Relaxed point defects in ScRh3Ge2 (P63/mmc)

Each is one defect in a periodic cell, named by the atoms that it adds and removes. Nearby atoms may have rearranged, and its site needn't be the most stable one. Unless it was free, the lattice is the bulk crystal's, which may come from another functional.

One interstitial He atom (Ge28HeRh42Sc14), relaxed in r2SCAN with the lattice free:
85
Lattice="8.477 7.3529 0 2.1054 -11.0132 0 0 0 -11.7586" pbc="T T T"
Rh 4.232 -7.355 -11.739
Rh 2.111 -3.651 -11.746
Rh 6.32 -3.694 -11.744
Rh 8.479 7.335 -11.741
Ge 6.345 -6.125 -10.654
Ge 4.23 -2.455 -10.658
Ge 8.476 4.891 -10.655
Ge 2.108 -6.131 -10.613
Ge 8.465 -2.457 -10.615
Ge 2.127 1.216 -10.633
Ge 6.358 1.217 -10.649
Rh 4.217 -4.905 -10.3
Rh 8.459 -4.901 -10.304
Rh 2.121 -1.225 -10.299
Rh 6.349 -1.233 -10.309
Rh 4.248 2.439 -10.305
Rh 8.473 2.446 -10.307
Rh 2.109 -8.581 -10.227
Sc 4.258 -7.34 -8.819
Sc 2.113 -3.664 -8.819
Sc 6.329 -3.687 -8.819
Sc 4.245 -0.014 -8.819
Sc 8.443 0.008 -8.819
Sc 6.358 3.67 -8.819
Sc 8.483 7.308 -8.819
Rh 2.109 -8.581 -7.411
Rh 4.217 -4.905 -7.338
Rh 8.459 -4.901 -7.334
Rh 2.121 -1.225 -7.339
Rh 6.349 -1.233 -7.329
Rh 4.248 2.439 -7.333
Rh 8.473 2.446 -7.331
Ge 2.108 -6.131 -7.025
Ge 6.345 -6.125 -6.984
Ge 4.23 -2.455 -6.979
Ge 8.465 -2.457 -7.023
Ge 2.127 1.216 -7.005
Ge 6.358 1.217 -6.989
Ge 8.476 4.891 -6.983
Rh 4.232 -7.355 -5.899
Rh 2.111 -3.651 -5.892
Rh 6.32 -3.694 -5.894
Rh 4.231 -0.004 -5.878
Rh 8.477 -0.007 -5.876
Rh 6.358 3.672 -5.878
Rh 8.479 7.335 -5.897
Ge 2.126 -8.591 -4.993
Ge 4.23 -4.893 -4.775
Ge 8.455 -4.905 -4.776
Ge 2.11 -1.225 -4.768
Ge 6.344 -1.232 -4.777
Ge 4.218 2.443 -4.77
Ge 8.474 2.454 -4.779
Rh 2.121 -6.104 -4.474
Rh 8.446 -2.472 -4.473
Rh 6.337 -6.129 -4.424
Rh 4.226 -2.448 -4.421
Rh 2.104 1.219 -4.426
Rh 6.344 1.227 -4.437
Rh 8.471 4.9 -4.423
Sc 4.215 -7.332 -2.94
Sc 2.111 -3.685 -2.94
Sc 6.351 -3.67 -2.94
Sc 10.558 -3.677 -2.94
He 9.984 -0.88 -2.94
Sc 4.229 -0.004 -2.94
Sc 8.351 0.068 -2.94
Sc 6.351 3.669 -2.94
Rh 6.337 -6.129 -1.455
Rh 4.226 -2.448 -1.458
Rh 2.104 1.219 -1.453
Rh 8.471 4.9 -1.456
Rh 2.121 -6.104 -1.406
Rh 8.446 -2.472 -1.406
Rh 6.344 1.227 -1.442
Ge 4.23 -4.893 -1.104
Ge 8.455 -4.905 -1.104
Ge 2.11 -1.225 -1.111
Ge 6.344 -1.232 -1.103
Ge 4.218 2.443 -1.11
Ge 8.474 2.454 -1.1
Ge 2.126 -8.591 -0.886
Rh 4.231 -0.004 -0.001
Rh 8.477 -0.007 -0.003
Rh 6.358 3.672 -0.001
